Relaxed structures: amorphous Al0.8B0.2O0.91N0.39 on GaN

The learned potential PET-MAD made the insulator by melting and quenching. DFT then relaxed each cell, the stacks only partly.

A periodic stack with two interfaces, and hydrogen caps where the channel is cut (Al48B12Ga120H18N146O60), relaxed in r2SCAN:
404
Lattice="9.5674 5.5237 0 -9.5674 5.5237 0 0 0 47.1769" pbc="T T T"
Ga -6.412 5.484 0.04
Ga -1.631 2.773 0.122
Ga -3.2 5.63 0.098
Ga -0.039 5.576 0.087
Ga -1.617 8.371 0.113
N 3.223 7.343 0.535
N 3.127 1.822 0.627
N -4.773 4.636 0.646
N 1.574 4.657 0.581
N 6.338 7.338 0.591
N 0.022 7.422 0.64
N 1.563 10.103 0.629
N -0.022 1.889 0.694
N 4.769 4.531 0.657
N -1.619 4.649 0.677
N 7.966 4.639 0.698
N -3.19 7.428 0.713
Ga 3.196 7.356 2.547
Ga 0.004 1.843 2.608
Ga 3.184 1.843 2.574
Ga -4.785 4.606 2.603
Ga -1.597 4.608 2.626
Ga 1.601 4.608 2.571
Ga 4.79 4.591 2.568
Ga 7.968 4.617 2.602
Ga 6.365 7.347 2.562
Ga -3.197 7.383 2.63
Ga 0.007 7.383 2.602
Ga 1.582 10.124 2.579
N 0 0 3.237
N -4.784 2.762 3.237
N -1.595 2.762 3.237
N 1.595 2.762 3.237
N 4.784 2.762 3.237
N -6.378 5.524 3.237
N -3.189 5.524 3.237
N 0 5.524 3.237
N 3.189 5.524 3.237
N 6.378 5.524 3.237
N -1.595 8.286 3.237
N 1.595 8.286 3.237
Ga 0 0 5.194
Ga -4.784 2.762 5.194
Ga -1.595 2.762 5.194
Ga 1.595 2.762 5.194
Ga 4.784 2.762 5.194
Ga -6.378 5.524 5.194
Ga -3.189 5.524 5.194
Ga 0 5.524 5.194
Ga 3.189 5.524 5.194
Ga 6.378 5.524 5.194
Ga -1.595 8.286 5.194
Ga 1.595 8.286 5.194
N -3.189 1.841 5.835
N 0 1.841 5.835
N 3.189 1.841 5.835
N -7.973 4.603 5.835
N -4.784 4.603 5.835
N -1.595 4.603 5.835
N 1.595 4.603 5.835
N 4.784 4.603 5.835
N 7.973 4.603 5.835
N -3.189 7.365 5.835
N 0 7.365 5.835
N 3.189 7.365 5.835
Ga -3.189 1.841 7.792
Ga 0 1.841 7.792
Ga 3.189 1.841 7.792
Ga -7.973 4.603 7.792
Ga -4.784 4.603 7.792
Ga -1.595 4.603 7.792
Ga 1.595 4.603 7.792
Ga 4.784 4.603 7.792
Ga 7.973 4.603 7.792
Ga -3.189 7.365 7.792
Ga 0 7.365 7.792
Ga 3.189 7.365 7.792
N 0 0 8.432
N -4.784 2.762 8.432
N -1.595 2.762 8.432
N 1.595 2.762 8.432
N 4.784 2.762 8.432
N -6.378 5.524 8.432
N -3.189 5.524 8.432
N 0 5.524 8.432
N 3.189 5.524 8.432
N 6.378 5.524 8.432
N -1.595 8.286 8.432
N 1.595 8.286 8.432
Ga 0 0 10.389
Ga -4.784 2.762 10.389
Ga -1.595 2.762 10.389
Ga 1.595 2.762 10.389
Ga 4.784 2.762 10.389
Ga -6.378 5.524 10.389
Ga -3.189 5.524 10.389
Ga 0 5.524 10.389
Ga 3.189 5.524 10.389
Ga 6.378 5.524 10.389
Ga -1.595 8.286 10.389
Ga 1.595 8.286 10.389
N -3.189 1.841 11.029
N 0 1.841 11.029
N 3.189 1.841 11.029
N -7.973 4.603 11.029
N -4.784 4.603 11.029
N -1.595 4.603 11.029
N 1.595 4.603 11.029
N 4.784 4.603 11.029
N 7.973 4.603 11.029
N -3.189 7.365 11.029
N 0 7.365 11.029
N 3.189 7.365 11.029
H -3.189 1.841 12.049
H 0 1.841 12.049
H 3.189 1.841 12.049
H -7.973 4.603 12.049
H -1.595 4.603 12.049
H 4.784 4.603 12.049
H -3.189 7.365 12.049
H 0 7.365 12.049
H 3.189 7.365 12.049
H -3.189 1.841 16.009
H 0 1.841 16.009
H 3.189 1.841 16.009
H -7.973 4.603 16.009
H -1.595 4.603 16.009
H 4.784 4.603 16.009
H -3.189 7.365 16.009
H 0 7.365 16.009
H 3.189 7.365 16.009
N -3.189 1.841 17.029
N 0 1.841 17.029
N 3.189 1.841 17.029
N -7.973 4.603 17.029
N -4.784 4.603 17.029
N -1.595 4.603 17.029
N 1.595 4.603 17.029
N 4.784 4.603 17.029
N 7.973 4.603 17.029
N -3.189 7.365 17.029
N 0 7.365 17.029
N 3.189 7.365 17.029
Ga 0 0 17.669
Ga -4.784 2.762 17.669
Ga -1.595 2.762 17.669
Ga 1.595 2.762 17.669
Ga 4.784 2.762 17.669
Ga -6.378 5.524 17.669
Ga -3.189 5.524 17.669
Ga 0 5.524 17.669
Ga 3.189 5.524 17.669
Ga 6.378 5.524 17.669
Ga -1.595 8.286 17.669
Ga 1.595 8.286 17.669
N 0 0 19.626
N -4.784 2.762 19.626
N -1.595 2.762 19.626
N 1.595 2.762 19.626
N 4.784 2.762 19.626
N -6.378 5.524 19.626
N -3.189 5.524 19.626
N 0 5.524 19.626
N 3.189 5.524 19.626
N 6.378 5.524 19.626
N -1.595 8.286 19.626
N 1.595 8.286 19.626
Ga -3.189 1.841 20.266
Ga 0 1.841 20.266
Ga 3.189 1.841 20.266
Ga -7.973 4.603 20.266
Ga -4.784 4.603 20.266
Ga -1.595 4.603 20.266
Ga 1.595 4.603 20.266
Ga 4.784 4.603 20.266
Ga 7.973 4.603 20.266
Ga -3.189 7.365 20.266
Ga 0 7.365 20.266
Ga 3.189 7.365 20.266
N -3.189 1.841 22.223
N 0 1.841 22.223
N 3.189 1.841 22.223
N -7.973 4.603 22.223
N -4.784 4.603 22.223
N -1.595 4.603 22.223
N 1.595 4.603 22.223
N 4.784 4.603 22.223
N 7.973 4.603 22.223
N -3.189 7.365 22.223
N 0 7.365 22.223
N 3.189 7.365 22.223
Ga 0 0 22.863
Ga -4.784 2.762 22.863
Ga -1.595 2.762 22.863
Ga 1.595 2.762 22.863
Ga 4.784 2.762 22.863
Ga -6.378 5.524 22.863
Ga -3.189 5.524 22.863
Ga 0 5.524 22.863
Ga 3.189 5.524 22.863
Ga 6.378 5.524 22.863
Ga -1.595 8.286 22.863
Ga 1.595 8.286 22.863
N 0 0 24.82
N -4.784 2.762 24.82
N -1.595 2.762 24.82
N 1.595 2.762 24.82
N 4.784 2.762 24.82
N -6.378 5.524 24.82
N -3.189 5.524 24.82
N 0 5.524 24.82
N 3.189 5.524 24.82
N 6.378 5.524 24.82
N -1.595 8.286 24.82
N 1.595 8.286 24.82
Ga 1.595 4.593 25.448
Ga 7.964 4.611 25.436
Ga -6.377 7.348 25.448
Ga -3.193 7.349 25.443
Ga 0.018 7.366 25.445
Ga 0.008 1.87 25.504
Ga -7.959 4.613 25.468
Ga -4.792 4.605 25.465
Ga -1.593 4.592 25.484
Ga 4.773 4.6 25.49
Ga 3.192 7.375 25.469
Ga 6.38 7.361 25.478
N -6.314 7.299 27.346
N -4.777 4.578 27.387
N -1.568 4.576 27.441
N 1.594 4.584 27.366
N 7.936 4.587 27.404
N -7.961 4.659 27.397
N -3.143 7.305 27.427
N 6.381 7.308 27.422
N 0.042 7.384 27.421
N 3.19 7.405 27.42
N 0.054 1.91 27.483
N 4.728 4.56 27.482
Ga 0.003 0.035 27.947
Ga -1.574 8.267 27.86
Ga 0.043 5.508 28
Ga 3.124 5.558 28.047
Ga -4.764 8.201 28.026
Ga 4.804 8.269 28.011
Ga 1.769 2.774 28.11
Ga -3.195 5.439 28.074
Ga 6.31 5.471 28.107
Ga 1.613 8.386 28.109
Ga -1.588 2.739 28.186
Ga -6.345 5.529 28.176
O 9.227 5.615 29.738
N 2.518 2.928 29.849
O 2.551 5.866 29.755
O 0.024 5.764 29.862
O -4.543 7.777 29.854
N -2.159 2.59 30.039
O -4.664 3.05 29.974
N -3.162 5.056 30.005
O 6.339 5.322 29.962
N 1.568 8.623 30.014
B -3.272 3.522 30.104
N -6.244 5.488 30.064
B 3.917 2.882 30.536
Al -6.338 3.759 30.632
Al 7.711 6.274 30.589
Al 1.317 6.895 30.636
Al -1.556 5.837 30.661
Al -4.663 6.119 30.857
O -1.627 7.564 30.85
Al 2.336 4.523 30.992
Al 0.311 10.028 31.043
O 4.118 4.176 31.121
Al 2 1.725 31.223
Al 5.769 4.73 31.68
O -5.837 7.447 31.781
O 1.217 3.284 31.896
O -8.532 5.981 31.928
N 8.105 5.034 31.992
O -1.328 4.91 32.114
O 1.904 5.995 32.072
O 0.372 8.739 32.333
Al -1.584 8.538 32.363
O 3.161 9.204 32.404
O 5.451 6.094 32.635
O -3.431 8.704 32.552
Al -0.186 3.749 32.85
N -4.166 5.785 32.879
Al -0.349 0.512 33.153
Al -4.713 7.64 33.242
Al -2.357 5.634 33.419
O -0.91 2.199 33.479
Al -5.069 4.199 33.555
Al 1.662 9.112 33.634
O -1.54 7.213 33.737
Al 1.992 5.966 33.858
O 0.67 4.784 34.022
O -4.005 2.892 34.058
Al 5.204 6.602 34.237
O 1.269 7.494 34.444
N 0.549 10.555 34.426
O 4.023 2.79 34.562
O -1.854 4.46 34.575
O 3.585 5.645 34.692
O -6.424 3.94 34.762
Al -2.192 2.705 34.85
Al -0.402 7.369 35.114
B -0.188 9.941 35.326
O 6.618 6.636 35.372
Al -0.049 4.459 35.615
Al 3.392 3.936 35.666
N -0.848 8.972 35.961
B -6.036 4.014 36.091
O -0.892 3.031 36.2
O 1.676 4.203 36.189
O -0.439 6.061 36.31
O -5.078 4.884 36.438
B -2.106 8.895 36.691
O -2.552 7.534 36.944
N 6.566 4.32 37.171
Al 6.438 6.157 37.181
O 2.936 8.89 37.172
O 4.826 6.736 37.533
N 3.691 3.335 37.552
Al -1.454 6.343 37.787
Al 2.057 4.278 37.928
B -6.098 7.425 37.885
Al -3.931 8.459 37.926
O -1.884 1.442 38.041
Al -1.077 2.924 37.963
Al -5.807 5.071 38.09
N -7.11 6.455 38.084
Al 3.386 7.39 38.124
O 2.077 6.1 38.15
O -4.798 6.846 38.187
N -1.676 4.684 38.697
N 0.714 3.248 38.842
N -0.651 7.45 39.054
Al 1.325 1.541 39.335
Al 1.126 7.096 39.374
O -3.078 7.887 39.537
N -4.953 4.58 39.655
O 2.541 8.11 39.664
B -1.69 7.971 39.838
Al -3.12 4.208 39.873
Al -0.184 4.447 39.921
Al -4.421 6.519 40.017
O 0.997 5.745 40.465
N -2.454 2.697 40.607
O 0.713 0.744 40.687
B 6.172 7.117 40.715
O -5.746 7.378 40.697
O 4.821 7.364 40.726
O 6.622 5.832 40.879
Al 3.778 8.759 40.881
O -1.468 8.69 41.045
O -3.206 5.698 41.129
O -0.471 4.34 41.676
Al 7.065 4.519 41.812
Al 0.394 5.818 42.099
Al -1.675 3.141 42.155
B -0.612 8.693 42.24
Al 0.431 0.557 42.361
Al -5.864 7.332 42.375
B -3.482 5.384 42.488
O 3.323 9.08 42.603
N -0.016 7.513 42.719
N -0.776 10.053 42.81
O 6.004 3.77 42.908
O -0.629 1.928 43.029
N -2.869 4.228 43.036
O -7.414 6.525 43.056
N -4.402 6.314 43.231
O 3.401 3.343 43.262
O 1.385 5.512 43.557
Al -6.261 3.732 44.332
Al 4.99 3.957 44.332
Al 2.225 4.146 44.285
Al 0.823 7.086 44.284
Al 7.99 4.63 44.56
B -4.122 6.673 44.581
Al -6.853 6.945 44.715
Al -0.325 1.972 44.781
Al -3.049 4.019 44.757
N 1.399 2.712 45.226
O 1.931 8.163 45.168
N -0.355 0.247 45.337
O -4.673 3.325 45.267
O 3.439 4.897 45.316
N 6.318 4.89 45.264
O -6.59 5.273 45.332
N -2.922 5.945 45.316
B -1.667 6.729 45.258
N -4.982 7.659 45.258
O -1.584 8.12 45.339
O -1.68 3.037 45.426
O -0.396 6.115 45.372
Ga 6.349 5.441 47.013
Ga -0.045 0.04 47.133
Ga -4.763 2.797 47.118
Ga 1.539 2.792 47.15
Ga 3.262 5.448 47.091
Ga -4.807 8.224 47.098
Ga 1.632 8.296 47.12

A periodic stack with two interfaces, and hydrogen caps where the channel is cut (Al48B12Ga120H18N146O60), relaxed in r2SCAN:
404
Lattice="9.5674 5.5237 0 -9.5674 5.5237 0 0 0 47.1409" pbc="T T T"
Ga 6.453 5.481 0.029
Ga 1.601 8.229 0.053
Ga -1.554 8.316 0.111
Ga -0.013 5.506 0.164
Ga -3.179 5.551 0.157
N -0.006 1.866 0.461
N 1.656 4.584 0.542
N -3.136 1.821 0.609
N 4.845 4.545 0.617
N -6.382 7.303 0.579
N 3.211 7.327 0.636
N 1.588 10.089 0.628
N -4.765 4.575 0.684
N -1.602 4.568 0.712
N -3.156 7.409 0.693
N 0.024 7.355 0.732
N -1.51 10.172 0.667
Ga -0.009 1.846 2.525
Ga -3.179 1.844 2.563
Ga -4.791 4.595 2.604
Ga -1.601 4.588 2.627
Ga 1.618 4.599 2.563
Ga 4.792 4.592 2.562
Ga 7.986 4.618 2.601
Ga -6.375 7.353 2.553
Ga -3.192 7.381 2.618
Ga 0.006 7.372 2.642
Ga 3.194 7.357 2.576
Ga 1.591 10.126 2.575
N 0 0 3.237
N -4.784 2.762 3.237
N -1.595 2.762 3.237
N 1.595 2.762 3.237
N 4.784 2.762 3.237
N -6.378 5.524 3.237
N -3.189 5.524 3.237
N 0 5.524 3.237
N 3.189 5.524 3.237
N 6.378 5.524 3.237
N -1.595 8.286 3.237
N 1.595 8.286 3.237
Ga 0 0 5.194
Ga -4.784 2.762 5.194
Ga -1.595 2.762 5.194
Ga 1.595 2.762 5.194
Ga 4.784 2.762 5.194
Ga -6.378 5.524 5.194
Ga -3.189 5.524 5.194
Ga 0 5.524 5.194
Ga 3.189 5.524 5.194
Ga 6.378 5.524 5.194
Ga -1.595 8.286 5.194
Ga 1.595 8.286 5.194
N -3.189 1.841 5.835
N 0 1.841 5.835
N 3.189 1.841 5.835
N -7.973 4.603 5.835
N -4.784 4.603 5.835
N -1.595 4.603 5.835
N 1.595 4.603 5.835
N 4.784 4.603 5.835
N 7.973 4.603 5.835
N -3.189 7.365 5.835
N 0 7.365 5.835
N 3.189 7.365 5.835
Ga -3.189 1.841 7.792
Ga 0 1.841 7.792
Ga 3.189 1.841 7.792
Ga -7.973 4.603 7.792
Ga -4.784 4.603 7.792
Ga -1.595 4.603 7.792
Ga 1.595 4.603 7.792
Ga 4.784 4.603 7.792
Ga 7.973 4.603 7.792
Ga -3.189 7.365 7.792
Ga 0 7.365 7.792
Ga 3.189 7.365 7.792
N 0 0 8.432
N -4.784 2.762 8.432
N -1.595 2.762 8.432
N 1.595 2.762 8.432
N 4.784 2.762 8.432
N -6.378 5.524 8.432
N -3.189 5.524 8.432
N 0 5.524 8.432
N 3.189 5.524 8.432
N 6.378 5.524 8.432
N -1.595 8.286 8.432
N 1.595 8.286 8.432
Ga 0 0 10.389
Ga -4.784 2.762 10.389
Ga -1.595 2.762 10.389
Ga 1.595 2.762 10.389
Ga 4.784 2.762 10.389
Ga -6.378 5.524 10.389
Ga -3.189 5.524 10.389
Ga 0 5.524 10.389
Ga 3.189 5.524 10.389
Ga 6.378 5.524 10.389
Ga -1.595 8.286 10.389
Ga 1.595 8.286 10.389
N -3.189 1.841 11.029
N 0 1.841 11.029
N 3.189 1.841 11.029
N -7.973 4.603 11.029
N -4.784 4.603 11.029
N -1.595 4.603 11.029
N 1.595 4.603 11.029
N 4.784 4.603 11.029
N 7.973 4.603 11.029
N -3.189 7.365 11.029
N 0 7.365 11.029
N 3.189 7.365 11.029
H -3.189 1.841 12.049
H 0 1.841 12.049
H 3.189 1.841 12.049
H -7.973 4.603 12.049
H -1.595 4.603 12.049
H 4.784 4.603 12.049
H -3.189 7.365 12.049
H 0 7.365 12.049
H 3.189 7.365 12.049
H -3.189 1.841 16.009
H 0 1.841 16.009
H 3.189 1.841 16.009
H -7.973 4.603 16.009
H -1.595 4.603 16.009
H 4.784 4.603 16.009
H -3.189 7.365 16.009
H 0 7.365 16.009
H 3.189 7.365 16.009
N -3.189 1.841 17.029
N 0 1.841 17.029
N 3.189 1.841 17.029
N -7.973 4.603 17.029
N -4.784 4.603 17.029
N -1.595 4.603 17.029
N 1.595 4.603 17.029
N 4.784 4.603 17.029
N 7.973 4.603 17.029
N -3.189 7.365 17.029
N 0 7.365 17.029
N 3.189 7.365 17.029
Ga 0 0 17.669
Ga -4.784 2.762 17.669
Ga -1.595 2.762 17.669
Ga 1.595 2.762 17.669
Ga 4.784 2.762 17.669
Ga -6.378 5.524 17.669
Ga -3.189 5.524 17.669
Ga 0 5.524 17.669
Ga 3.189 5.524 17.669
Ga 6.378 5.524 17.669
Ga -1.595 8.286 17.669
Ga 1.595 8.286 17.669
N 0 0 19.626
N -4.784 2.762 19.626
N -1.595 2.762 19.626
N 1.595 2.762 19.626
N 4.784 2.762 19.626
N -6.378 5.524 19.626
N -3.189 5.524 19.626
N 0 5.524 19.626
N 3.189 5.524 19.626
N 6.378 5.524 19.626
N -1.595 8.286 19.626
N 1.595 8.286 19.626
Ga -3.189 1.841 20.266
Ga 0 1.841 20.266
Ga 3.189 1.841 20.266
Ga -7.973 4.603 20.266
Ga -4.784 4.603 20.266
Ga -1.595 4.603 20.266
Ga 1.595 4.603 20.266
Ga 4.784 4.603 20.266
Ga 7.973 4.603 20.266
Ga -3.189 7.365 20.266
Ga 0 7.365 20.266
Ga 3.189 7.365 20.266
N -3.189 1.841 22.223
N 0 1.841 22.223
N 3.189 1.841 22.223
N -7.973 4.603 22.223
N -4.784 4.603 22.223
N -1.595 4.603 22.223
N 1.595 4.603 22.223
N 4.784 4.603 22.223
N 7.973 4.603 22.223
N -3.189 7.365 22.223
N 0 7.365 22.223
N 3.189 7.365 22.223
Ga 0 0 22.863
Ga -4.784 2.762 22.863
Ga -1.595 2.762 22.863
Ga 1.595 2.762 22.863
Ga 4.784 2.762 22.863
Ga -6.378 5.524 22.863
Ga -3.189 5.524 22.863
Ga 0 5.524 22.863
Ga 3.189 5.524 22.863
Ga 6.378 5.524 22.863
Ga -1.595 8.286 22.863
Ga 1.595 8.286 22.863
N 0 0 24.82
N -4.784 2.762 24.82
N -1.595 2.762 24.82
N 1.595 2.762 24.82
N 4.784 2.762 24.82
N -6.378 5.524 24.82
N -3.189 5.524 24.82
N 0 5.524 24.82
N 3.189 5.524 24.82
N 6.378 5.524 24.82
N -1.595 8.286 24.82
N 1.595 8.286 24.82
Ga -3.19 1.848 25.444
Ga 1.597 4.6 25.431
Ga 4.768 4.599 25.424
Ga -0.006 1.842 25.46
Ga 3.194 1.851 25.494
Ga -4.785 4.608 25.514
Ga -1.613 4.618 25.479
Ga -3.191 7.372 25.507
Ga -0.008 7.378 25.459
Ga 3.194 7.368 25.478
Ga -1.59 10.115 25.451
Ga 1.596 10.117 25.479
N 4.728 4.623 27.339
N -0.046 1.84 27.409
N -3.192 1.861 27.378
N 1.564 4.609 27.35
N -0.037 7.391 27.384
N 3.204 7.376 27.436
N -1.607 10.108 27.384
N 3.178 1.876 27.465
N -1.678 4.67 27.472
N -3.235 7.4 27.471
N 1.581 10.102 27.451
N -4.822 4.622 27.553
Ga 6.361 5.512 27.88
Ga -0.034 5.56 27.926
Ga -1.622 2.788 28.046
Ga 3.16 5.515 28.017
Ga 9.519 5.505 28.015
Ga 1.534 2.786 28.066
Ga 4.771 2.847 28.13
Ga -6.451 5.565 28.103
Ga 1.558 8.247 28.107
Ga 4.797 8.263 28.122
Ga -3.282 5.623 28.213
Ga -1.612 8.287 28.201
O 6.102 5.437 29.681
O 0.383 5.419 29.794
N 1.574 7.593 29.891
O 0.089 10.908 29.872
N 1.393 2.759 29.963
N -1.759 3.116 29.974
N 2.896 5.47 30.045
O -6.686 5.744 30.014
B 1.591 6.15 29.982
N -1.687 8.323 30.049
N -4.385 2.581 30.076
N 4.793 3.286 30.062
B -3.048 2.824 30.188
O -3.812 6.094 30.196
B 5.358 4.598 30.405
Al 1.262 0.983 30.653
Al 2.969 3.608 30.683
Al -0.113 3.831 30.689
Al 4.183 6.712 30.919
Al -3.223 7.778 30.864
Al -0.534 9.466 30.9
Al -5.28 5.542 31.09
B 1.844 8.208 31.181
O 5.035 5.222 31.677
O 1.028 9.119 31.701
O 3.016 7.74 31.842
O 0.461 1.353 32.211
O 8.154 4.749 32.164
O 2.778 2.943 32.276
N 0.023 4.203 32.417
O -3.327 8.416 32.523
N -5.706 5.646 32.773
Al 6.48 4.745 32.863
Al -0.911 0.638 33.082
Al 1.108 2.912 33.108
O 6.899 6.581 33.156
B 3.371 7.487 33.388
Al -6.156 7.253 33.482
Al -1.076 4.909 33.736
O 2.612 6.474 33.754
N 4.438 8.254 33.837
O -2.172 6.365 34.135
Al -3.342 2.368 34.208
O -2.206 3.661 34.157
Al -5.575 4.517 34.295
Al -3.232 8.006 34.417
N 1.851 2.061 34.565
O 6.725 4.309 34.603
O -5.062 8.086 34.578
O -0.503 0.297 34.77
O 0.225 5.029 35.018
Al 1.861 5.878 35.214
O -7.043 5.008 35.471
N -4.489 5.09 35.588
Al -8.432 6.137 35.593
Al 3.064 2.986 35.698
Al -2.878 5.752 35.733
Al 7.549 5.453 35.759
O 6.688 7.122 35.815
O 2.787 4.634 35.954
O 1.369 7.18 36.192
O -2.931 7.564 36.188
Al -0.202 4.497 36.638
Al -5.778 5.603 36.698
N -1.99 4.697 36.987
O -6.3 7.355 37.017
Al -2.753 2.935 37.083
N 0.48 0.495 37.342
N 0.392 2.982 37.369
B -0.21 1.707 37.63
N 7.579 4.679 37.575
Al -2.849 8.419 37.723
Al 1.422 7.174 37.867
O -4.266 3.086 37.986
N -1.658 1.706 38.243
O 0.258 5.451 38.303
B 7.07 5.932 38.258
O -5.408 5.548 38.436
Al -0.112 10.198 38.432
Al -1.663 5.598 38.631
O 5.834 5.98 38.748
Al 1.031 3.809 38.847
N 2.922 6.64 38.756
Al 4.622 7.201 38.844
Al -5.967 7.446 38.758
O -4.338 8.26 38.778
N 0.698 8.588 38.779
O -2.069 7.282 38.853
O 2.682 3.632 39.41
Al -4.481 4.312 39.397
Al -1.653 2.755 39.886
N -2.452 4.449 39.893
B 2.532 6.481 40.07
B 0.604 8.023 40.058
O 0.142 2.892 40.167
O 9.47 5.5 40.293
O -7.031 6.753 40.255
O 4.624 8.26 40.342
Al -3.426 8.206 40.353
O 1.317 6.897 40.574
Al 0.862 1.379 40.8
O 6.937 4.131 40.776
O -4.713 5.393 40.865
Al 3.284 4.051 41.042
O -0.273 8.456 41.013
O 3.439 5.892 41.099
O -2.212 1.856 41.227
O 4.508 2.752 41.269
Al -3.084 5.229 41.504
Al -5.757 6.62 41.469
O -2.675 6.975 41.488
Al -1.134 10.111 41.469
Al 4.23 7.478 41.874
Al -1.237 7.621 42.211
B 6.997 6.716 42.329
O 2.181 3.65 42.387
O 1.077 1.521 42.674
O 7.919 5.818 42.846
O 3.164 8.338 42.913
N 5.727 7.013 43.004
O -6.055 6.276 43.129
O -1.006 9.115 43.113
B 1.709 2.693 43.17
N -3.281 4.738 43.267
O -0.846 6.452 43.414
Al -3.436 3.094 44.092
Al -7.682 6.068 44.238
Al 8.195 4.752 44.409
Al -4.738 5.872 44.387
Al -1.838 5.195 44.504
Al 5.124 6.244 44.644
Al 3.12 8.689 44.587
N 2.034 2.494 44.664
B 3.398 2.598 44.841
Al -0.091 7.377 44.779
O -1.913 3.34 45.128
O -9.353 5.527 45.072
N -6.382 5.002 45.191
O 3.747 5.371 45.24
N -4.939 7.807 45.174
O 6.68 5.46 45.277
O 1.551 7.982 45.283
N 4.783 8.042 45.262
O -3.255 5.761 45.495
O -1.187 8.623 45.475
O -0.42 5.781 45.564
Ga -1.643 2.829 46.967
Ga -9.499 5.506 47.011
Ga 3.292 5.508 47.003
Ga -4.733 8.228 47.042
Ga -4.747 2.741 47.125
Ga 1.631 2.742 47.093
Ga -6.359 5.4 47.062
